Relaxed crystal structures

HfGeO4 (I41/amd), relaxed in r2SCAN+rVV10:
{"group": "I4_1/amd", "origin": 2, "cell": {"a": 6.653, "c": 6.252}, "sites": [["Hf", "4a", 0, 0.75, 0.125], ["Ge", "4b", 0, 0.25, 0.375], ["O", "16h", 0, 0.0621, 0.1814]]}
